Relaxed crystal structures

Sc2MoN (R-3m), relaxed in r2SCAN:
{"group": "R-3m", "cell": {"a": 3.075, "c": 22.224}, "sites": [["Sc", "6c", 0, 0, 0.2247], ["Mo", "3a", 0, 0, 0], ["N", "3b", 0, 0, 0.5]]}

Sc2MoN (P4/nmm), relaxed in r2SCAN:
{"group": "P4/nmm", "origin": 2, "cell": {"a": 3.214, "c": 11.733}, "sites": [["Mo", "2c", 0.25, 0.25, 0.0587], ["Sc", "2c", 0.25, 0.25, 0.7883], ["Sc", "2c", 0.25, 0.25, 0.4098], ["N", "2c", 0.25, 0.25, 0.5977]]}

Sc2MoN (P21/m), relaxed in r2SCAN:
{"group": "P2_1/m", "cell": {"a": 5.289, "b": 3.246, "c": 8.074, "beta": 112.67}, "sites": [["Mo", "2e", 0.1772, 0.25, 0.0016], ["Sc", "2e", -0.0114, 0.25, 0.3323], ["Sc", "2e", 0.5239, 0.25, 0.6736], ["N", "2e", 0.7496, 0.25, 0.4994]]}

Sc2MoN (P21/m), relaxed in r2SCAN:
{"group": "P2_1/m", "cell": {"a": 6.421, "b": 3.197, "c": 24.026, "beta": 90.18}, "sites": [["N", "2e", 0.1228, 0.25, 0.0478], ["Sc", "2e", 0.3597, 0.75, 0.0511], ["Sc", "2e", 0.8877, 0.75, 0.0453], ["N", "2e", 0.373, 0.75, 0.1432], ["Sc", "2e", 0.6075, 0.25, 0.146], ["Sc", "2e", 0.1338, 0.25, 0.1427], ["N", "2e", 0.6231, 0.25, 0.2376], ["N", "2e", 0.1187, 0.25, 0.2382], ["Sc", "2e", 0.8736, 0.75, 0.2379], ["Sc", "2e", 0.3692, 0.75, 0.2351], ["Sc", "2e", 0.1237, 0.25, 0.3324], ["Sc", "2e", 0.6215, 0.25, 0.332], ["Mo", "2e", 0.3737, 0.75, 0.4056], ["Mo", "2e", 0.8733, 0.75, 0.4052], ["Mo", "2e", 0.1243, 0.25, 0.4658], ["Mo", "2e", 0.6245, 0.25, 0.4655]]}

ScMo2 (P4/nmm), relaxed in r2SCAN:
{"group": "P4/nmm", "origin": 2, "cell": {"a": 3.185, "c": 10.72}, "sites": [["Mo", "2c", 0.25, 0.25, 0.0773], ["Mo", "2c", 0.25, 0.25, 0.7872], ["Sc", "2c", 0.25, 0.25, 0.3772]]}

Sc2MoN (P4/nmm), relaxed in r2SCAN:
{"group": "P4/nmm", "origin": 2, "cell": {"a": 3.2, "c": 120.463}, "sites": [["Sc", "2c", 0.25, 0.25, 0.0093], ["N", "2c", 0.25, 0.25, 0.9907], ["Sc", "2c", 0.25, 0.25, 0.9721], ["N", "2c", 0.25, 0.25, 0.0279], ["Sc", "2c", 0.25, 0.25, 0.0465], ["N", "2c", 0.25, 0.25, 0.9535], ["Sc", "2c", 0.25, 0.25, 0.9349], ["N", "2c", 0.25, 0.25, 0.0652], ["Sc", "2c", 0.25, 0.25, 0.0836], ["N", "2c", 0.25, 0.25, 0.9162], ["Sc", "2c", 0.25, 0.25, 0.8978], ["N", "2c", 0.25, 0.25, 0.1024], ["Sc", "2c", 0.25, 0.25, 0.1207], ["N", "2c", 0.25, 0.25, 0.8789], ["Sc", "2c", 0.25, 0.25, 0.8607], ["N", "2c", 0.25, 0.25, 0.1397], ["Sc", "2c", 0.25, 0.25, 0.1578], ["N", "2c", 0.25, 0.25, 0.8415], ["Sc", "2c", 0.25, 0.25, 0.8239], ["N", "2c", 0.25, 0.25, 0.1774], ["Sc", "2c", 0.25, 0.25, 0.1958], ["Mo", "2c", 0.25, 0.25, 0.7893], ["Mo", "2c", 0.25, 0.25, 0.2223], ["Sc", "2c", 0.25, 0.25, 0.763], ["Sc", "2c", 0.25, 0.25, 0.259], ["Mo", "2c", 0.25, 0.25, 0.7263], ["Mo", "2c", 0.25, 0.25, 0.2853], ["Sc", "2c", 0.25, 0.25, 0.7], ["Sc", "2c", 0.25, 0.25, 0.322], ["Mo", "2c", 0.25, 0.25, 0.6633], ["Mo", "2c", 0.25, 0.25, 0.3483], ["Sc", "2c", 0.25, 0.25, 0.637], ["Sc", "2c", 0.25, 0.25, 0.385], ["Mo", "2c", 0.25, 0.25, 0.6003], ["Mo", "2c", 0.25, 0.25, 0.4113], ["Sc", "2c", 0.25, 0.25, 0.574], ["Sc", "2c", 0.25, 0.25, 0.448], ["Mo", "2c", 0.25, 0.25, 0.5373], ["Mo", "2c", 0.25, 0.25, 0.4743], ["Sc", "2c", 0.25, 0.25, 0.511]]}

Sc2MoN (P4/mmm), relaxed in r2SCAN:
{"group": "P4/mmm", "cell": {"a": 3.21, "c": 23.517}, "sites": [["Sc", "1a", 0, 0, 0], ["N", "1c", 0.5, 0.5, 0], ["Sc", "2h", 0.5, 0.5, 0.0973], ["Mo", "2g", 0, 0, 0.1728], ["Mo", "2h", 0.5, 0.5, 0.2317], ["Sc", "2g", 0, 0, 0.3084], ["N", "2g", 0, 0, 0.4028], ["Sc", "2h", 0.5, 0.5, 0.408], ["Sc", "1b", 0, 0, 0.5], ["N", "1d", 0.5, 0.5, 0.5]]}

Sc2MoN (P-1), relaxed in r2SCAN:
{"group": "P-1", "cell": {"a": 6.401, "b": 6.406, "c": 29.973, "alpha": 93.06, "beta": 93.06, "gamma": 90}, "sites": [["Mo", "1a", 0, 0, 0], ["Mo", "1d", 0.5, 0, 0], ["Mo", "1c", 0, 0.5, 0], ["Mo", "1e", 0.5, 0.5, 0], ["Mo", "2i", 0.2633, 0.2631, 0.0507], ["Mo", "2i", 0.762, 0.2631, 0.0507], ["Mo", "2i", 0.2633, 0.7622, 0.0507], ["Mo", "2i", 0.762, 0.7622, 0.0507], ["Sc", "2i", 0.0267, 0.0267, 0.107], ["Sc", "2i", 0.5278, 0.0278, 0.1114], ["Sc", "2i", 0.0278, 0.5278, 0.1112], ["Sc", "2i", 0.5275, 0.5275, 0.11], ["N", "2i", 0.5466, 0.0467, 0.1867], ["N", "2i", 0.0466, 0.5465, 0.1862], ["N", "2i", 0.5466, 0.5467, 0.1866], ["Sc", "2i", 0.3037, 0.306, 0.1904], ["Sc", "2i", 0.7915, 0.306, 0.1904], ["Sc", "2i", 0.3037, 0.7892, 0.1904], ["Sc", "2i", 0.7915, 0.7892, 0.1904], ["Sc", "2i", 0.0666, 0.0667, 0.2666], ["Sc", "2i", 0.5651, 0.0651, 0.2603], ["Sc", "2i", 0.0656, 0.5656, 0.2626], ["Sc", "2i", 0.5662, 0.5661, 0.2646], ["N", "2i", 0.3159, 0.3144, 0.2634], ["N", "2i", 0.8158, 0.3144, 0.2634], ["N", "2i", 0.3158, 0.8173, 0.2634], ["N", "2i", 0.8158, 0.8173, 0.2634], ["Sc", "2i", 0.3281, 0.3424, 0.3367], ["Sc", "2i", 0.8401, 0.3423, 0.3366], ["Sc", "2i", 0.3281, 0.826, 0.3366], ["Sc", "2i", 0.8402, 0.826, 0.3367], ["N", "2i", 0.0852, 0.085, 0.3402], ["N", "2i", 0.0851, 0.5851, 0.3402], ["N", "2i", 0.5851, 0.5853, 0.3406], ["Sc", "2i", 0.1039, 0.1039, 0.4155], ["Sc", "2i", 0.6052, 0.1052, 0.42], ["Sc", "2i", 0.104, 0.604, 0.4168], ["Sc", "2i", 0.604, 0.6039, 0.4157], ["Mo", "2i", 0.3687, 0.3695, 0.4767], ["Mo", "2i", 0.8697, 0.3695, 0.4771], ["Mo", "2i", 0.3686, 0.8688, 0.4765], ["Mo", "2i", 0.8697, 0.8689, 0.4768]]}

Sc2Mo3 (I4/mmm), relaxed in r2SCAN:
{"group": "I4/mmm", "cell": {"a": 3.179, "c": 18.525}, "sites": [["Mo", "2a", 0, 0, 0], ["Mo", "4e", 0, 0, 0.4179], ["Sc", "4e", 0, 0, 0.1783]]}

Sc2MoN (Pmm2), relaxed in r2SCAN:
{"group": "Pmm2", "cell": {"a": 6.411, "b": 3.2, "c": 60.063}, "sites": [["N", "1a", 0, 0, 0.9995], ["N", "1c", 0.5, 0, 0.9992], ["Sc", "2f", 0.2515, 0.5, 0.0012], ["Sc", "1a", 0, 0, 0.0364], ["Sc", "1c", 0.5, 0, 0.0373], ["N", "2f", 0.2485, 0.5, 0.0375], ["N", "1c", 0.5, 0, 0.0749], ["Sc", "2f", 0.2637, 0.5, 0.0746], ["Sc", "1a", 0, 0, 0.1129], ["Sc", "1c", 0.5, 0, 0.1113], ["N", "2f", 0.25, 0.5, 0.1121], ["N", "1a", 0, 0, 0.1495], ["Sc", "2f", 0.2372, 0.5, 0.1495], ["Sc", "1a", 0, 0, 0.1862], ["Sc", "1c", 0.5, 0, 0.1876], ["N", "2f", 0.25, 0.5, 0.1869], ["N", "1c", 0.5, 0, 0.2244], ["Sc", "2f", 0.2629, 0.5, 0.2243], ["Sc", "1a", 0, 0, 0.2625], ["Sc", "1c", 0.5, 0, 0.261], ["N", "2f", 0.2497, 0.5, 0.2617], ["N", "1a", 0, 0, 0.2989], ["Sc", "2f", 0.2361, 0.5, 0.2994], ["Sc", "1a", 0, 0, 0.3369], ["Sc", "1c", 0.5, 0, 0.3377], ["N", "2f", 0.2518, 0.5, 0.336], ["N", "1a", 0, 0, 0.374], ["N", "1c", 0.5, 0, 0.3739], ["Sc", "2f", 0.2487, 0.5, 0.3736], ["Sc", "1a", 0, 0, 0.4098], ["Sc", "1c", 0.5, 0, 0.4098], ["N", "2f", 0.2501, 0.5, 0.412], ["Sc", "2f", 0.2501, 0.5, 0.4489], ["Mo", "1a", 0, 0, 0.4789], ["Mo", "1c", 0.5, 0, 0.4789], ["Mo", "2f", 0.25, 0.5, 0.502], ["Sc", "1a", 0, 0, 0.5314], ["Sc", "1c", 0.5, 0, 0.5314], ["Sc", "2f", 0.25, 0.5, 0.5753], ["Mo", "1a", 0, 0, 0.6046], ["Mo", "1c", 0.5, 0, 0.6046], ["Mo", "2f", 0.25, 0.5, 0.6286], ["Mo", "1a", 0, 0, 0.6561], ["Mo", "1c", 0.5, 0, 0.6561], ["Mo", "2f", 0.25, 0.5, 0.6802], ["Sc", "1a", 0, 0, 0.7094], ["Sc", "1c", 0.5, 0, 0.7094], ["Sc", "2f", 0.25, 0.5, 0.7532], ["Mo", "1a", 0, 0, 0.7828], ["Mo", "1c", 0.5, 0, 0.7828], ["Mo", "2f", 0.25, 0.5, 0.806], ["Sc", "1a", 0, 0, 0.8355], ["Sc", "1c", 0.5, 0, 0.8355], ["Sc", "2f", 0.2501, 0.5, 0.8797], ["Mo", "1a", 0, 0, 0.9092], ["Mo", "1c", 0.5, 0, 0.9092], ["Mo", "2f", 0.2498, 0.5, 0.9323], ["Sc", "1a", 0, 0, 0.9623], ["Sc", "1c", 0.5, 0, 0.9622]]}

Sc2MoN (P4mm), relaxed in r2SCAN:
{"group": "P4mm", "cell": {"a": 4.522, "c": 60.183}, "sites": [["N", "1a", 0, 0, 0.9993], ["N", "1b", 0.5, 0.5, 0.9989], ["Sc", "2c", 0.5, 0, 0.001], ["Sc", "1a", 0, 0, 0.0359], ["Sc", "1b", 0.5, 0.5, 0.0375], ["N", "2c", 0.5, 0, 0.0374], ["N", "1b", 0.5, 0.5, 0.0747], ["Sc", "2c", 0.5, 0, 0.0742], ["Sc", "1a", 0, 0, 0.1138], ["Sc", "1b", 0.5, 0.5, 0.1101], ["N", "2c", 0.5, 0, 0.112], ["N", "1a", 0, 0, 0.1494], ["Sc", "2c", 0.5, 0, 0.1496], ["Sc", "1a", 0, 0, 0.1853], ["Sc", "1b", 0.5, 0.5, 0.1887], ["N", "2c", 0.5, 0, 0.187], ["N", "1b", 0.5, 0.5, 0.2245], ["Sc", "2c", 0.5, 0, 0.2244], ["Sc", "1a", 0, 0, 0.2639], ["Sc", "1b", 0.5, 0.5, 0.2602], ["N", "2c", 0.5, 0, 0.262], ["N", "1a", 0, 0, 0.2993], ["Sc", "2c", 0.5, 0, 0.2998], ["Sc", "1a", 0, 0, 0.3368], ["Sc", "1b", 0.5, 0.5, 0.3384], ["N", "2c", 0.5, 0, 0.3363], ["N", "1a", 0, 0, 0.3744], ["N", "1b", 0.5, 0.5, 0.3742], ["Sc", "2c", 0.5, 0, 0.374], ["Sc", "1a", 0, 0, 0.41], ["Sc", "1b", 0.5, 0.5, 0.4102], ["N", "2c", 0.5, 0, 0.4123], ["Sc", "2c", 0.5, 0, 0.4492], ["Mo", "1a", 0, 0, 0.4791], ["Mo", "1b", 0.5, 0.5, 0.4791], ["Mo", "2c", 0.5, 0, 0.5021], ["Sc", "1a", 0, 0, 0.5316], ["Sc", "1b", 0.5, 0.5, 0.5316], ["Sc", "2c", 0.5, 0, 0.5755], ["Mo", "1a", 0, 0, 0.6048], ["Mo", "1b", 0.5, 0.5, 0.6048], ["Mo", "2c", 0.5, 0, 0.6287], ["Mo", "1a", 0, 0, 0.6563], ["Mo", "1b", 0.5, 0.5, 0.6563], ["Mo", "2c", 0.5, 0, 0.6802], ["Sc", "1a", 0, 0, 0.7095], ["Sc", "1b", 0.5, 0.5, 0.7095], ["Sc", "2c", 0.5, 0, 0.7532], ["Mo", "1a", 0, 0, 0.7828], ["Mo", "1b", 0.5, 0.5, 0.7828], ["Mo", "2c", 0.5, 0, 0.806], ["Sc", "1a", 0, 0, 0.8355], ["Sc", "1b", 0.5, 0.5, 0.8355], ["Sc", "2c", 0.5, 0, 0.8797], ["Mo", "1a", 0, 0, 0.9091], ["Mo", "1b", 0.5, 0.5, 0.9091], ["Mo", "2c", 0.5, 0, 0.9322], ["Sc", "1a", 0, 0, 0.962], ["Sc", "1b", 0.5, 0.5, 0.9621]]}

Sc2MoN (P4/nmm), relaxed in r2SCAN:
{"group": "P4/nmm", "origin": 2, "cell": {"a": 3.203, "c": 23.862}, "sites": [["Sc", "2c", 0.25, 0.25, 0.0461], ["Sc", "2c", 0.25, 0.25, 0.2361], ["Sc", "2c", 0.25, 0.25, 0.5558], ["Sc", "2c", 0.25, 0.25, 0.8626], ["Mo", "2c", 0.25, 0.25, 0.3697], ["Mo", "2c", 0.25, 0.25, 0.6884], ["N", "2c", 0.25, 0.25, 0.1433], ["N", "2c", 0.25, 0.25, 0.9525]]}
